Relaxed point defects in BNAs3 (P1)

Each is one defect in a periodic cell, named by the atoms that it adds and removes. Nearby atoms may have rearranged, and its site needn't be the most stable one. Unless it was free, the lattice is the bulk crystal's, which may come from another functional.

One N vacancy (As60B20N19), relaxed in r2SCAN:
99
Lattice="3.8811 -8.1147 0.3397 17.431 -8.1482 -0.4695 -1.2309 -1.4501 20.8361" pbc="T T T"
B 14.985 -7.264 -0.356
B 12.58 -6.45 -0.263
N 17.414 -11.856 -0.186
B 10.179 -5.634 -0.214
N 20.315 -15.11 -0.141
B 18.384 -12.937 -0.143
B 15.971 -12.126 -0.084
N 17.903 -14.294 0.013
B 5.309 -3.982 -0.036
N 15.486 -13.483 0.061
N 4.817 -5.334 0.107
B 2.89 -3.169 0.05
B 3.35 -5.605 0.211
N 2.4 -4.518 0.211
As 16.474 -8.668 3.145
As 9.698 -8.65 3.549
As 13.108 -8.623 3.59
As 16.515 -11.1 3.798
As 6.331 -8.604 3.999
As 9.739 -11.081 4.2
As 13.145 -11.013 4.247
As 2.485 -2.881 4.31
As 14.967 -7.63 4.72
As 11.394 -7.621 4.926
As 8.193 -7.612 5.125
As 4.616 -7.603 5.334
As 18.216 -11.226 5.513
As 15.031 -11.222 5.703
As 4.374 -3.091 5.764
As 11.442 -11.211 5.915
As 15.406 -9.009 6.698
As 11.192 -8.998 6.942
As 8.632 -8.994 7.1
As 4.417 -8.98 7.352
As 9.62 -5.722 8.553
As 16.918 -13.876 8.952
As 2.851 -5.711 8.969
As 6.256 -5.746 9.029
As 13.526 -11.349 9.314
As 16.938 -11.429 9.378
As 2.875 -3.221 9.376
As 10.165 -11.414 9.795
As 11.308 -6.609 10.036
As 18.785 -14.737 10.184
As 8.132 -6.611 10.242
As 4.533 -6.591 10.462
As 15.227 -11.035 11.001
As 12.058 -11.051 11.209
As 1.398 -2.91 11.262
As 8.449 -11.014 11.41
As 14.986 -13.141 12.24
As 4.319 -5 12.32
As 12.456 -13.156 12.418
As 1.789 -5.009 12.483
As 13.277 -8.146 13.539
As 10.657 -8.161 13.697
As 6.494 -8.038 14
As 3.878 -8.037 14.18
As 13.631 -10.216 14.794
As 10.431 -10.228 14.982
As -0.252 -2.055 15.006
As 6.873 -10.166 15.145
As 10.454 -6.551 15.52
As 17.584 -14.666 15.678
As 6.906 -6.533 15.873
As 3.714 -6.526 16.087
As 15.516 -9.87 16.228
As 8.73 -9.85 16.624
As 12.135 -9.874 16.67
As 5.363 -9.952 17.028
As 8.804 -7.411 17.028
As 12.164 -7.39 17.01
As 5.411 -7.508 17.527
As 1.961 -7.398 17.454
N 15.69 -10.882 20.44
B 16.668 -11.956 20.482
B 14.24 -11.151 20.566
N 13.268 -10.073 20.562
N 10.853 -9.26 20.649
N 7.932 -6.039 20.602
B 20.041 -17.643 20.672
N 13.752 -12.51 20.706
B 11.827 -10.341 20.661
B 9.421 -9.535 20.74
N 8.437 -8.434 20.737
B 6.516 -6.321 20.69
N 5.535 -5.251 20.684
B 12.309 -12.777 20.806
N 11.334 -11.706 20.773
N 8.924 -10.891 20.841
B 7.028 -8.671 20.828
N 3.109 -4.35 20.767
N 0.69 -3.533 20.841
B 9.904 -11.981 20.875
N 6.496 -9.991 20.935
B 4.465 -7.876 20.918
B 7.483 -11.11 20.959
B 5.057 -10.303 21.044
N 4.085 -9.218 21.016
